Relaxed structures from a DFT study of Te on Si's site at the intrinsic stacking fault on (111) in SiC (F-43m)

They can include metastable forms, forms that only their symmetry keeps from distorting, and reference structures, such as a clean host or a free molecule. Many lattices were held, and may come from another functional. Learned potentials proposed many of the starting structures, and made any amorphous part.

A periodic cell with the fault and a point defect at one site (132 C, 131 Si and 1 Te atoms), relaxed in r2SCAN:
264
Lattice="9.2362 -5.3325 0 0 10.6651 0 0 0 27.6685" pbc="T T T"
Si 7.704 -2.666 0
Si 3.084 0.002 -0.002
Si 1.545 2.668 -0.002
Si 4.623 2.667 -0.002
Si 0.005 5.336 -0.003
Si 1.544 8.002 0
C 4.622 -2.666 1.882
C 7.701 -2.667 1.884
C 0.004 0 1.883
C 3.083 0 1.883
C 6.162 0 1.882
C 1.543 2.667 1.883
C 4.622 2.666 1.883
C 7.7 2.666 1.882
C 0.004 5.333 1.882
C 3.083 5.333 1.882
C 6.161 5.332 1.882
C 1.543 8 1.884
Si 6.161 -3.555 2.506
Si 1.543 -0.888 2.508
Si 4.622 -0.889 2.506
Si 7.701 -0.889 2.507
Si 0.004 1.777 2.508
Si 3.082 1.777 2.507
Si 6.161 1.778 2.507
Si 1.543 4.444 2.506
Si 4.621 4.444 2.507
Si 7.7 4.444 2.506
Si 0.003 7.111 2.506
Si 3.082 7.111 2.507
C 6.16 -3.556 4.392
C 1.541 -0.889 4.393
C 4.62 -0.89 4.392
C 7.699 -0.89 4.392
C 0.002 1.776 4.393
C 3.08 1.776 4.392
C 6.159 1.776 4.392
C 1.541 4.443 4.392
C 4.62 4.443 4.392
C 7.699 4.443 4.392
C 0.002 7.11 4.391
C 3.081 7.109 4.392
Si 7.699 -4.445 5.016
Si 3.08 -1.778 5.016
Si 6.159 -1.779 5.015
Si 1.541 0.888 5.017
Si 4.62 0.888 5.016
Si 7.699 0.888 5.015
Si 0.002 3.554 5.016
Si 3.08 3.554 5.016
Si 6.159 3.554 5.016
Si 1.541 6.221 5.015
Si 4.62 6.22 5.015
Si 0.001 8.887 5.016
C 6.158 -1.779 6.9
C 1.539 0.887 6.902
C 4.617 0.887 6.901
C 7.697 0.887 6.9
C 0 3.553 6.901
C 3.078 3.553 6.901
C 6.157 3.553 6.902
C 1.54 6.22 6.9
C 4.618 6.22 6.9
C 7.697 6.219 6.902
C -0.001 8.886 6.902
C 3.078 8.886 6.901
Si 7.696 -2.668 7.525
Si 3.078 -0.002 7.526
Si 6.157 -0.001 7.522
Si 1.539 2.664 7.526
Si 4.617 2.664 7.526
Si 7.696 2.664 7.525
Si 0 5.331 7.524
Si 3.079 5.33 7.522
Si 6.156 5.331 7.525
Si 1.539 7.997 7.525
Si 4.618 7.997 7.524
Si -0.001 10.663 7.525
C 7.694 -2.669 9.41
C 3.076 -0.002 9.412
C 6.155 -0.001 9.406
C 9.234 -0.003 9.408
C 1.537 2.664 9.412
C 4.614 2.663 9.412
C 7.693 2.662 9.41
C 3.078 5.329 9.406
C 6.153 5.33 9.41
C 9.233 5.33 9.411
C 1.536 7.996 9.41
C 4.615 7.997 9.408
Si 9.233 -3.558 10.034
Si 4.618 -0.89 10.031
Si 7.692 -0.89 10.03
Si 3.075 1.774 10.037
Si 6.154 1.774 10.035
Si 9.233 1.773 10.032
Si 1.539 4.443 10.031
Si 4.614 4.44 10.035
Si 7.692 4.44 10.031
Si 3.076 7.105 10.03
Si 6.152 7.108 10.032
Si 1.536 9.773 10.035
C 9.23 -3.556 11.922
C 4.619 -0.89 11.914
C 7.688 -0.889 11.913
C 3.072 1.773 11.926
C 6.15 1.774 11.921
C 9.23 1.77 11.917
C 1.539 4.444 11.914
C 4.612 4.439 11.921
C 7.689 4.439 11.914
C 3.075 7.101 11.913
C 6.148 7.107 11.917
C 1.535 9.77 11.922
Si 6.154 -1.781 12.55
Si 9.231 -1.766 12.531
Si 9.225 3.545 12.54
Si 1.535 6.219 12.55
Si 7.683 6.215 12.54
Si 3.086 8.876 12.531
Si 1.532 0.884 12.551
Si 4.613 0.884 12.553
Si 7.688 0.886 12.551
Si 3.073 3.552 12.552
Si 6.15 3.55 12.55
Si 4.612 6.215 12.551
C 6.153 -1.784 14.444
C 9.228 -1.754 14.409
C 4.606 0.883 14.447
C 7.682 0.887 14.442
C 3.068 3.547 14.447
C 6.147 3.549 14.441
C 9.218 3.539 14.424
C 1.532 6.22 14.444
C 4.609 6.209 14.442
C 7.674 6.213 14.424
C 3.095 8.868 14.409
C 1.517 0.876 14.457
Si 9.193 -3.524 15.003
Si 1.545 9.723 15.003
Si 4.614 -0.897 15.071
Si 7.685 -0.885 15.073
Si 3.063 1.768 15.071
Si 6.146 1.775 15.078
Si 9.223 1.767 15.078
Si 1.53 4.443 15.071
Si 4.611 4.434 15.078
Si 7.688 4.438 15.065
Si 3.076 7.098 15.073
Si 6.142 7.103 15.078
C 9.046 -3.385 16.847
C 1.592 9.527 16.847
C 4.614 -0.898 16.967
C 7.662 -0.862 16.97
C 3.08 1.778 16.972
C 6.138 1.781 16.973
C 9.213 1.751 16.971
C 1.529 4.444 16.967
C 4.612 4.425 16.973
C 7.694 4.442 16.955
C 3.085 7.066 16.97
C 6.124 7.102 16.971
Si 6.152 -1.783 17.603
Si 9.203 -1.703 17.597
Si 4.617 0.872 17.615
Si 7.672 0.895 17.606
Si 9.215 3.526 17.606
Si 3.064 3.562 17.615
Si 6.153 3.552 17.602
Si 1.532 6.218 17.603
Si 4.612 6.197 17.606
Si 7.661 6.217 17.606
Si 3.127 8.821 17.597
Te 1.276 0.736 17.732
C 7.703 -4.427 19.496
C 3.087 -1.769 19.49
C 6.165 -1.773 19.488
C 4.638 0.891 19.498
C 7.703 0.894 19.492
C 0.012 3.558 19.49
C 3.09 3.57 19.498
C 6.169 3.562 19.49
C 1.547 6.224 19.489
C 4.626 6.224 19.492
C 0.018 8.884 19.496
C 1.628 0.939 19.777
Si 4.633 -2.667 20.126
Si 7.7 -2.66 20.129
Si 6.174 0.001 20.125
Si 4.627 2.671 20.126
Si 7.708 2.669 20.129
Si 0.007 5.345 20.126
Si 3.088 5.346 20.125
Si 6.166 5.341 20.129
Si 9.23 5.329 20.141
Si 1.547 7.998 20.129
Si 3.151 -0.008 20.197
Si 1.569 2.731 20.197
C 4.631 -2.666 22.012
C 7.707 -2.661 22.013
C 0.001 -0.001 22.033
C 6.168 0.001 22.014
C 4.623 2.669 22.01
C 7.702 2.672 22.013
C 0.008 5.342 22.012
C 3.085 5.34 22.014
C 6.166 5.333 22.013
C 1.549 8.004 22.013
C 3.107 -0.015 22.059
C 1.541 2.697 22.059
Si 6.169 -3.555 22.638
Si 7.709 -0.885 22.642
Si 6.164 1.781 22.64
Si 4.625 4.447 22.64
Si 0.007 7.119 22.638
Si 3.089 7.118 22.642
Si 1.548 -0.889 22.654
Si 4.64 -0.897 22.665
Si 0.004 1.784 22.654
Si 3.087 1.781 22.65
Si 7.701 4.445 22.651
Si 1.543 4.465 22.665
C 6.167 -3.553 24.526
C 1.547 -0.887 24.536
C 4.635 -0.89 24.542
C 7.707 -0.886 24.527
C 0.006 1.781 24.536
C 3.087 1.781 24.534
C 6.164 1.779 24.526
C 4.624 4.447 24.526
C 7.7 4.445 24.534
C 1.547 4.457 24.542
C 0.007 7.116 24.526
C 3.087 7.115 24.527
Si 7.704 -4.443 25.158
Si 3.088 -1.775 25.157
Si 6.171 -1.777 25.16
Si 1.546 0.891 25.158
Si 4.627 0.89 25.158
Si 7.704 0.892 25.152
Si 0.008 3.56 25.157
Si 3.086 3.561 25.158
Si 6.162 3.557 25.154
Si 1.547 6.231 25.16
Si 4.625 6.224 25.152
Si 0.005 8.892 25.158
C 7.702 -4.443 27.042
C 3.085 -1.776 27.042
C 6.166 -1.778 27.044
C 1.545 0.891 27.042
C 4.624 0.89 27.042
C 7.703 0.891 27.038
C 0.006 3.558 27.042
C 3.085 3.557 27.042
C 6.161 3.556 27.04
C 1.545 6.227 27.044
C 4.624 6.223 27.038
C 0.005 8.889 27.042
Si 4.625 -2.665 27.666
Si 0.005 0.001 27.665
Si 6.164 0.001 27.665
Si 7.701 2.667 27.665
Si 3.084 5.335 27.665
Si 6.162 5.333 27.665

A periodic cell with the fault and a point defect at one site (132 C, 131 Si and 1 Te atoms), relaxed in r2SCAN:
264
Lattice="9.2362 -5.3325 0 0 10.6651 0 0 0 27.6685" pbc="T T T"
Si 4.614 2.669 -0.002
Si 1.537 8.005 -0.002
C 9.235 -5.329 1.882
C 4.618 -2.663 1.881
C 7.696 -2.663 1.882
C 3.078 0.003 1.881
C 6.157 0.003 1.881
C 9.235 0.004 1.881
C 1.538 2.67 1.881
C 4.616 2.669 1.882
C 7.695 2.669 1.881
C 3.078 5.337 1.881
C 6.156 5.336 1.881
C 1.538 8.003 1.883
Si 6.157 -3.552 2.506
Si 1.539 -0.885 2.506
Si 4.618 -0.886 2.505
Si 7.696 -0.886 2.506
Si -0.001 1.781 2.505
Si 3.078 1.781 2.506
Si 6.156 1.78 2.505
Si 1.539 4.447 2.505
Si 4.617 4.447 2.506
Si 7.696 4.447 2.505
Si -0.001 7.114 2.506
Si 3.078 7.114 2.505
C 6.158 -3.553 4.391
C 1.54 -0.886 4.391
C 4.619 -0.887 4.391
C 7.698 -0.886 4.391
C 0.001 1.78 4.39
C 3.079 1.779 4.391
C 6.158 1.78 4.39
C 1.54 4.446 4.39
C 4.619 4.446 4.391
C 7.698 4.446 4.39
C 0.001 7.113 4.391
C 3.08 7.112 4.39
Si 7.698 -4.442 5.015
Si 3.08 -1.775 5.015
Si 6.159 -1.776 5.015
Si 1.54 0.891 5.015
Si 4.619 0.891 5.015
Si 7.698 0.891 5.014
Si 0.001 3.557 5.015
Si 3.08 3.557 5.015
Si 6.158 3.557 5.014
Si 1.54 6.224 5.014
Si 4.619 6.223 5.014
Si 0.001 8.89 5.015
C 7.7 -4.443 6.9
C 3.082 -1.777 6.9
C 6.161 -1.777 6.901
C 1.542 0.89 6.901
C 4.621 0.889 6.9
C 7.699 0.89 6.899
C 0.003 3.556 6.9
C 3.081 3.555 6.9
C 6.16 3.556 6.899
C 1.542 6.223 6.9
C 4.62 6.222 6.899
C 0.003 8.889 6.9
Si 4.622 -2.667 7.524
Si 7.701 -2.666 7.525
Si 0.003 0.001 7.525
Si 3.082 0.001 7.524
Si 6.162 0.001 7.524
Si 1.542 2.666 7.525
Si 4.621 2.667 7.524
Si 7.7 2.667 7.523
Si 0.002 5.333 7.522
Si 3.081 5.333 7.523
Si 6.16 5.334 7.522
Si 1.543 8 7.524
C 4.624 -2.669 9.409
C 7.703 -2.668 9.411
C 0.005 -0.001 9.411
C 3.084 -0.001 9.41
C 6.164 -0.001 9.409
C 1.544 2.665 9.411
C 4.623 2.665 9.409
C 7.702 2.666 9.407
C 0.003 5.331 9.405
C 3.083 5.331 9.407
C 6.162 5.333 9.405
C 1.545 7.998 9.41
Si 6.164 -3.557 10.034
Si 1.545 -0.89 10.034
Si 4.626 -0.891 10.03
Si 7.703 -0.89 10.034
Si 0.006 1.776 10.036
Si 3.084 1.776 10.033
Si 6.165 1.777 10.031
Si 1.542 4.444 10.03
Si 4.625 4.444 10.029
Si 7.7 4.444 10.03
Si 0.005 7.107 10.029
Si 3.085 7.107 10.031
C 6.167 -3.558 11.92
C 4.628 -0.893 11.912
C 7.705 -0.893 11.92
C 0.009 1.774 11.925
C 3.087 1.777 11.921
C 6.169 1.775 11.915
C 1.541 4.445 11.913
C 4.629 4.445 11.912
C 7.698 4.444 11.913
C 0.006 7.102 11.912
C 3.087 7.103 11.916
C 1.545 9.771 11.921
Si 3.092 -1.786 12.538
Si 6.167 -1.782 12.55
Si 1.548 0.885 12.55
Si 4.634 0.883 12.538
Si 7.705 0.883 12.55
Si 9.23 3.544 12.531
Si 3.086 3.567 12.53
Si 6.163 3.552 12.549
Si 1.546 6.22 12.549
Si 4.629 6.22 12.55
Si 7.704 -4.448 12.552
Si 0.008 3.553 12.552
C 7.71 -4.45 14.447
C 6.169 -1.783 14.441
C 4.642 0.881 14.423
C 7.707 0.876 14.441
C 0.012 3.547 14.447
C 6.163 3.549 14.443
C 9.221 3.536 14.408
C 3.088 3.579 14.408
C 1.548 6.22 14.443
C 4.635 6.22 14.441
C 3.098 8.872 14.423
C 1.563 0.876 14.456
Si 3.124 1.809 15.002
Si 1.536 9.724 15.002
Si 6.171 -3.557 15.078
Si 4.628 -0.894 15.065
Si 7.706 -0.898 15.078
Si 0.017 1.768 15.071
Si 6.175 1.771 15.077
Si 1.55 4.444 15.07
Si 4.631 4.448 15.072
Si 7.703 4.436 15.07
Si 0.004 7.098 15.072
Si 3.094 7.1 15.077
C 3.27 1.948 16.845
C 1.488 9.528 16.846
C 6.179 -3.551 16.973
C 4.622 -0.89 16.954
C 7.705 -0.907 16.973
C 9.232 1.734 16.969
C 0.001 1.778 16.972
C 6.193 1.77 16.97
C 1.551 4.444 16.966
C 7.703 4.435 16.966
C 4.654 4.472 16.969
C 3.104 7.085 16.97
Si 6.163 -1.78 17.601
Si 4.655 0.884 17.606
Si 7.705 0.865 17.605
Si 6.165 3.55 17.602
Si 9.19 3.489 17.596
Si 0.017 3.561 17.614
Si 3.114 3.629 17.596
Si 1.549 6.218 17.601
Si 4.644 6.229 17.605
Si 7.701 6.205 17.614
Si 3.102 8.86 17.606
Te 1.811 0.733 17.735
C 6.147 -1.771 19.489
C 9.226 -1.761 19.497
C 4.614 0.906 19.496
C 7.691 0.892 19.491
C 3.068 3.558 19.489
C 6.152 3.56 19.488
C 9.229 3.563 19.49
C 1.533 6.225 19.488
C 4.613 6.226 19.491
C 7.678 6.224 19.497
C 3.062 8.884 19.496
C 1.451 0.941 19.779
Si 7.689 -2.661 20.125
Si 3.086 -0.003 20.139
Si 6.151 0.008 20.128
Si 9.228 0.014 20.124
Si 4.616 2.674 20.127
Si 7.684 2.666 20.125
Si 3.073 5.345 20.125
Si 6.142 5.334 20.124
Si 1.534 7.998 20.128
Si 4.608 8.001 20.127
Si 1.51 2.732 20.196
Si 9.166 5.325 20.195
C 4.615 -2.659 22.012
C 7.694 -2.663 22.009
C 3.08 0.001 22.032
C 6.151 0.002 22.012
C 9.232 0.008 22.012
C 4.611 2.673 22.012
C 7.687 2.668 22.011
C 3.074 5.343 22.01
C 6.15 5.335 22.013
C 1.532 8.004 22.012
C 1.539 2.698 22.058
C 9.21 5.319 22.058
Si 6.153 -3.55 22.639
Si 9.231 -3.55 22.649
Si 4.616 -0.886 22.65
Si 7.692 -0.884 22.639
Si 6.148 1.779 22.637
Si 9.229 1.786 22.641
Si 4.609 4.449 22.641
Si 3.074 7.119 22.636
Si 3.077 1.786 22.652
Si 7.678 4.437 22.664
Si 1.538 4.467 22.664
Si 1.533 9.777 22.652
C 6.153 -3.551 24.525
C 9.23 -3.549 24.533
C 1.534 -0.885 24.534
C 4.617 -0.886 24.532
C 7.693 -0.884 24.525
C 3.075 1.783 24.534
C 6.151 1.781 24.525
C 9.23 1.784 24.526
C 4.611 4.449 24.526
C 7.683 4.444 24.541
C 1.534 4.459 24.541
C 3.074 7.117 24.525
Si 7.69 -4.44 25.157
Si 3.076 -1.772 25.156
Si 6.155 -1.774 25.153
Si 9.232 -1.77 25.157
Si 1.536 0.893 25.156
Si 4.613 0.892 25.156
Si 7.692 0.894 25.151
Si 3.073 3.561 25.156
Si 6.147 3.557 25.159
Si 9.23 3.56 25.156
Si 1.534 6.233 25.159
Si 4.614 6.227 25.151
C 7.693 -4.44 27.041
C 3.076 -1.774 27.04
C 6.156 -1.774 27.039
C 9.233 -1.772 27.041
C 1.536 0.893 27.04
C 4.616 0.892 27.04
C 7.694 0.893 27.037
C 3.076 3.56 27.041
C 6.151 3.557 27.042
C 9.232 3.559 27.041
C 1.536 6.23 27.042
C 4.615 6.226 27.037
Si 9.233 -5.328 27.665
Si 4.616 -2.663 27.664
Si 7.695 -2.663 27.665
Si 3.076 0.004 27.664
Si 6.156 0.004 27.664
Si 9.234 0.005 27.664
Si 1.536 2.671 27.665
Si 7.693 2.67 27.664
Si 3.076 5.338 27.664
Si 6.154 5.336 27.664

A periodic cell with the fault and a point defect at one site (132 C, 131 Si and 1 Te atoms), relaxed in r2SCAN:
264
Lattice="9.2362 -5.3325 0 0 10.6651 0 0 0 27.6685" pbc="T T T"
C 4.623 -2.667 1.88
C 7.702 -2.667 1.88
C 0.004 0 1.88
C 3.083 0 1.88
C 6.162 -0.001 1.88
C 1.544 2.666 1.88
C 4.622 2.666 1.88
C 7.701 2.666 1.879
C 0.004 5.332 1.88
C 3.083 5.333 1.88
C 6.162 5.332 1.879
C 1.544 7.999 1.88
Si 6.162 -3.555 2.503
Si 1.544 -0.889 2.504
Si 4.622 -0.889 2.504
Si 7.701 -0.889 2.504
Si 0.004 1.777 2.504
Si 3.083 1.777 2.503
Si 6.162 1.777 2.504
Si 1.543 4.444 2.504
Si 4.622 4.443 2.504
Si 7.701 4.443 2.503
Si 0.004 7.11 2.503
Si 3.083 7.11 2.504
C 6.161 -3.556 4.39
C 1.542 -0.889 4.391
C 4.621 -0.889 4.391
C 7.7 -0.889 4.39
C 0.003 1.777 4.391
C 3.081 1.777 4.391
C 6.16 1.777 4.391
C 1.542 4.443 4.391
C 4.621 4.443 4.39
C 7.7 4.443 4.391
C 0.003 7.11 4.39
C 3.082 7.11 4.391
Si 7.7 -4.444 5.012
Si 3.082 -1.778 5.011
Si 6.161 -1.778 5.012
Si 1.542 0.888 5.012
Si 4.621 0.888 5.012
Si 7.7 0.888 5.011
Si 0.003 3.555 5.011
Si 3.082 3.555 5.012
Si 6.16 3.554 5.011
Si 1.543 6.221 5.012
Si 4.621 6.221 5.011
Si 0.003 8.887 5.012
C 7.699 -4.444 6.902
C 3.08 -1.778 6.902
C 6.16 -1.778 6.901
C 1.541 0.888 6.902
C 4.62 0.888 6.902
C 7.699 0.888 6.901
C 0.002 3.554 6.902
C 3.08 3.554 6.902
C 6.159 3.554 6.902
C 1.541 6.221 6.901
C 4.62 6.221 6.901
C 0.002 8.887 6.902
Si 4.62 -2.667 7.519
Si 7.699 -2.667 7.52
Si 0.002 -0.001 7.519
Si 3.08 0 7.52
Si 6.159 -0.001 7.518
Si 1.541 2.665 7.52
Si 4.619 2.665 7.52
Si 7.699 2.665 7.519
Si 0.002 5.332 7.519
Si 3.081 5.332 7.518
Si 6.159 5.332 7.519
Si 1.541 7.998 7.52
C 7.698 -2.668 9.414
C 0.001 -0.001 9.414
C 3.08 -0.001 9.414
C 6.159 -0.001 9.411
C 1.541 2.665 9.414
C 4.619 2.665 9.414
C 7.698 2.665 9.411
C 0.001 5.331 9.411
C 3.08 5.331 9.411
C 6.158 5.332 9.411
C 1.54 7.998 9.414
C 4.619 7.997 9.411
Si 6.158 -3.556 10.026
Si 1.541 -0.89 10.028
Si 4.62 -0.891 10.025
Si 7.697 -0.889 10.026
Si 0.001 1.776 10.028
Si 3.08 1.776 10.028
Si 6.159 1.777 10.026
Si 1.54 4.444 10.025
Si 4.62 4.443 10.027
Si 7.697 4.442 10.025
Si 0.001 7.108 10.026
Si 3.08 7.108 10.026
C 4.621 -0.891 11.92
C 7.696 -0.889 11.921
C 0 1.777 11.929
C 3.08 1.777 11.929
C 6.16 1.777 11.921
C 1.54 4.445 11.92
C 4.62 4.444 11.921
C 7.696 4.441 11.919
C 0 7.107 11.92
C 3.08 7.107 11.921
C 6.156 7.11 11.92
C 1.54 9.775 11.929
Si 6.159 -1.779 12.544
Si 1.54 0.887 12.54
Si 4.626 0.884 12.536
Si 7.697 0.887 12.543
Si 9.23 3.549 12.535
Si -0.001 3.561 12.535
Si 3.08 3.561 12.536
Si 6.157 3.553 12.543
Si 1.54 6.221 12.543
Si 4.618 6.22 12.544
Si 7.69 6.217 12.535
Si 3.085 8.881 12.535
C 6.156 -1.779 14.446
C 9.233 -1.769 14.436
C 4.629 0.883 14.437
C 7.696 0.887 14.443
C 9.227 3.545 14.436
C 3.081 3.564 14.437
C 6.157 3.553 14.445
C 1.539 6.219 14.445
C 4.617 6.219 14.443
C 7.685 6.215 14.436
C 3.086 8.878 14.436
C 1.539 0.887 14.472
Si 9.207 -3.542 15.012
Si 3.107 1.792 15.014
Si 1.538 9.742 15.012
Si 4.62 -0.893 15.07
Si 7.69 -0.886 15.071
Si 6.165 1.778 15.072
Si 9.233 1.767 15.072
Si 1.539 4.445 15.07
Si 4.623 4.447 15.072
Si 7.693 4.439 15.069
Si 3.079 7.1 15.071
Si 6.148 7.11 15.072
C 9.106 -3.489 16.921
C 3.207 1.849 16.926
C 1.533 9.628 16.921
C 4.613 -0.89 16.968
C 7.681 -0.883 16.968
C 6.173 1.781 16.968
C 9.231 1.756 16.968
C 1.538 4.437 16.968
C 7.696 4.441 16.968
C 4.63 4.452 16.968
C 3.077 7.091 16.968
C 6.138 7.113 16.968
Si 6.155 -1.781 17.613
Si 9.215 -1.717 17.622
Te 1.538 0.886 17.633
Si 4.684 0.87 17.623
Si 7.695 0.884 17.613
Si 9.186 3.502 17.621
Si 3.097 3.618 17.623
Si 6.155 3.552 17.613
Si 1.537 6.218 17.613
Si 4.615 6.219 17.613
Si 7.628 6.201 17.622
Si 3.122 8.836 17.621
C 6.155 -1.782 19.49
C 9.233 -1.781 19.493
C 4.618 0.885 19.493
C 7.695 0.884 19.489
C 9.233 3.549 19.492
C 3.078 3.553 19.493
C 6.155 3.551 19.489
C 1.537 6.218 19.489
C 4.615 6.218 19.49
C 7.693 6.218 19.492
C 3.076 8.883 19.492
C 1.538 0.885 19.668
Si 7.69 -2.668 20.137
Si 6.166 -0.007 20.136
Si 9.234 0.006 20.136
Si 4.621 2.665 20.138
Si 7.688 2.656 20.136
Si 3.079 5.34 20.136
Si 6.147 5.326 20.136
Si 1.537 7.99 20.137
Si 4.625 7.989 20.136
Si 3.129 -0.032 20.181
Si 1.539 2.722 20.181
Si 9.185 5.3 20.179
C 4.622 -2.668 22.01
C 7.699 -2.669 22.009
C 3.089 -0.006 22.033
C 6.161 -0.003 22.011
C 1.542 2.673 22.033
C 4.62 2.664 22.01
C 7.697 2.664 22.01
C 0.003 5.332 22.01
C 3.08 5.333 22.011
C 6.158 5.329 22.01
C 9.232 5.327 22.032
C 1.541 7.998 22.009
Si 6.161 -3.558 22.645
Si 7.701 -0.891 22.646
Si 6.16 1.775 22.646
Si 4.62 4.442 22.646
Si 0.002 7.11 22.645
Si 3.082 7.11 22.646
Si 9.233 -3.553 22.655
Si 4.631 -0.897 22.659
Si 3.088 1.78 22.655
Si 7.689 4.436 22.658
Si 1.542 4.454 22.659
Si 1.543 9.768 22.655
C 6.163 -3.556 24.523
C 1.544 -0.89 24.528
C 4.626 -0.891 24.531
C 7.702 -0.89 24.524
C 0.004 1.777 24.528
C 3.084 1.777 24.528
C 6.162 1.776 24.523
C 1.544 4.447 24.531
C 4.622 4.443 24.523
C 7.698 4.441 24.53
C 0.004 7.11 24.523
C 3.084 7.11 24.523
Si 7.701 -4.445 25.157
Si 3.085 -1.779 25.157
Si 6.165 -1.779 25.157
Si 1.544 0.888 25.158
Si 4.625 0.887 25.158
Si 7.701 0.888 25.154
Si 0.005 3.556 25.157
Si 3.083 3.556 25.158
Si 6.16 3.553 25.156
Si 1.545 6.224 25.157
Si 4.622 6.22 25.154
Si 0.004 8.887 25.157
C 7.701 -4.444 27.037
C 3.084 -1.778 27.038
C 6.164 -1.779 27.038
C 1.544 0.889 27.038
C 4.623 0.888 27.038
C 7.702 0.888 27.036
C 0.005 3.555 27.038
C 3.084 3.555 27.038
C 6.161 3.554 27.037
C 1.544 6.223 27.038
C 4.623 6.221 27.036
C 0.005 8.887 27.038
Si 4.624 -2.667 27.664
Si 7.702 -2.667 27.665
Si 0.005 0 27.664
Si 3.084 0 27.664
Si 6.163 -0.001 27.663
Si 1.545 2.666 27.664
Si 4.622 2.665 27.665
Si 7.701 2.665 27.664
Si 0.005 5.333 27.664
Si 3.084 5.333 27.663
Si 6.162 5.332 27.664
Si 1.544 7.999 27.665
